Relaxed structures from a DFT study of the etch step (*Ge)2(*GeH)SiF + HF(g) → (*Ge)2SiF2 + *GeH2 (HF breaking the Si-Ge dimer bond; Ge in place of three of the site's Si neighbours) on Si(100)-(2×1), with one H on each dimer atom

They can include metastable forms and reference structures, such as a clean host or a free molecule. Learned potentials proposed many of the starting structures, and made any amorphous part.

A slab (F2Ge3H24Si53), relaxed in r2SCAN+rVV10 with the first 32 atoms held:
82
Lattice="10.8715 0 0 0 10.8715 0 0 0 25" pbc="T T F"
H 0.806 0.806 6.005
H 6.239 0.804 6
H 1.912 1.912 6.005
H 7.35 1.914 6
H 3.524 3.524 6.005
H 8.957 3.522 6
H 4.63 4.63 6.005
H 10.068 4.632 6
H 0.804 6.239 6
H 6.242 6.242 6.005
H 7.348 7.348 6.005
H 1.914 7.35 6
H 3.522 8.957 6
H 8.959 8.959 6.005
H 4.632 10.068 6
H 10.066 10.066 6.005
Si 0 0 6.928
Si 5.436 0 6.928
Si 2.718 2.718 6.928
Si 8.154 2.718 6.928
Si 0 5.436 6.928
Si 5.436 5.436 6.928
Si 2.718 8.154 6.928
Si 8.154 8.154 6.928
Si 4.077 1.359 8.287
Si 9.513 1.359 8.287
Si 1.359 4.077 8.287
Si 6.795 4.077 8.287
Si 4.077 6.795 8.287
Si 9.513 6.795 8.287
Si 1.359 9.513 8.287
Si 6.795 9.513 8.287
Si 8.129 0.025 9.644
Si 5.461 2.694 9.646
Si 10.849 2.742 9.642
Si 8.172 5.414 9.642
Si 2.699 5.455 9.647
Si 0.022 8.132 9.64
Si 5.412 8.174 9.642
Si 2.739 10.852 9.642
Si 1.359 1.363 10.92
Si 4.083 4.074 10.928
Si 6.791 6.793 10.922
Si 9.512 9.513 10.915
Si 6.796 1.36 11.091
Si 9.508 4.077 11.077
Si 1.358 6.795 11.077
Si 4.076 9.514 11.075
Si 10.87 0.002 12.23
Si 2.734 2.704 12.239
Si 5.453 5.42 12.247
Si 8.153 8.155 12.229
Si 8.164 2.719 12.492
Si 10.847 5.457 12.467
Si 2.7 8.172 12.468
Si 5.439 10.858 12.482
Si 9.588 1.272 13.729
Si 3.995 1.4 13.722
Si 6.754 4.164 13.741
Si 9.429 6.878 13.724
Si 6.878 9.433 13.723
Si 1.272 9.586 13.72
Ge 1.396 3.999 13.757
Ge 4.157 6.753 13.764
Si 3.243 4.902 14.948
Si 10.362 8.658 14.943
Si 8.659 10.36 14.943
Si 2.214 0.478 14.952
Si 0.493 2.157 14.982
Ge 4.969 3.177 14.987
Si 7.67 5.948 14.977
Si 5.993 7.669 14.995
H 2.604 0.086 16.338
H 10.747 8.278 16.334
H 8.278 10.741 16.335
H 0.115 2.532 16.375
H 5.332 2.786 16.423
H 8.083 5.562 16.355
H 5.615 8.091 16.371
F 2.864 5.301 16.495
H 4.355 5.509 17.413
F 5.279 5.546 17.534

A slab (F2Ge3H24Si53), relaxed in r2SCAN+rVV10 with the first 32 atoms held:
82
Lattice="10.8715 0 0 0 10.8715 0 0 0 25" pbc="T T F"
H 0.806 0.806 6.005
H 6.239 0.804 6
H 1.912 1.912 6.005
H 7.35 1.914 6
H 3.524 3.524 6.005
H 8.957 3.522 6
H 4.63 4.63 6.005
H 10.068 4.632 6
H 0.804 6.239 6
H 6.242 6.242 6.005
H 7.348 7.348 6.005
H 1.914 7.35 6
H 3.522 8.957 6
H 8.959 8.959 6.005
H 4.632 10.068 6
H 10.066 10.066 6.005
Si 0 0 6.928
Si 5.436 0 6.928
Si 2.718 2.718 6.928
Si 8.154 2.718 6.928
Si 0 5.436 6.928
Si 5.436 5.436 6.928
Si 2.718 8.154 6.928
Si 8.154 8.154 6.928
Si 4.077 1.359 8.287
Si 9.513 1.359 8.287
Si 1.359 4.077 8.287
Si 6.795 4.077 8.287
Si 4.077 6.795 8.287
Si 9.513 6.795 8.287
Si 1.359 9.513 8.287
Si 6.795 9.513 8.287
Si 8.129 0.024 9.643
Si 5.459 2.693 9.645
Si 10.851 2.742 9.644
Si 8.173 5.414 9.642
Si 2.698 5.455 9.646
Si 0.022 8.131 9.639
Si 5.412 8.176 9.643
Si 2.739 10.854 9.643
Si 1.364 1.366 10.926
Si 4.081 4.073 10.925
Si 6.791 6.793 10.921
Si 9.511 9.512 10.913
Si 6.794 1.357 11.089
Si 9.512 4.078 11.078
Si 1.357 6.794 11.076
Si 4.076 9.517 11.078
Si 10.868 0.001 12.227
Si 2.734 2.712 12.249
Si 5.449 5.42 12.239
Si 8.151 8.156 12.23
Si 8.161 2.717 12.482
Si 10.856 5.452 12.472
Si 2.704 8.166 12.466
Si 5.437 10.862 12.49
Si 9.583 1.272 13.72
Si 4.004 1.417 13.736
Si 6.746 4.157 13.725
Si 9.435 6.879 13.72
Si 6.878 9.434 13.729
Si 1.265 9.573 13.714
Ge 1.411 4.01 13.776
Ge 4.147 6.737 13.76
Si 2.194 0.487 14.916
Si 10.359 8.658 14.949
Si 8.659 10.364 14.944
Si 0.476 2.169 14.976
Ge 4.971 3.199 15.011
Si 3.237 4.922 15.01
Si 7.67 5.939 14.951
Si 5.987 7.657 14.977
H 2.574 0.092 16.321
H 8.063 5.551 16.338
H 10.748 8.278 16.338
H 8.282 10.748 16.336
H 0.092 2.511 16.374
H 5.406 2.797 16.422
H 5.617 8.039 16.371
F 2.838 5.376 16.497
H 2.731 1.589 17.272
F 2.807 2.491 17.486
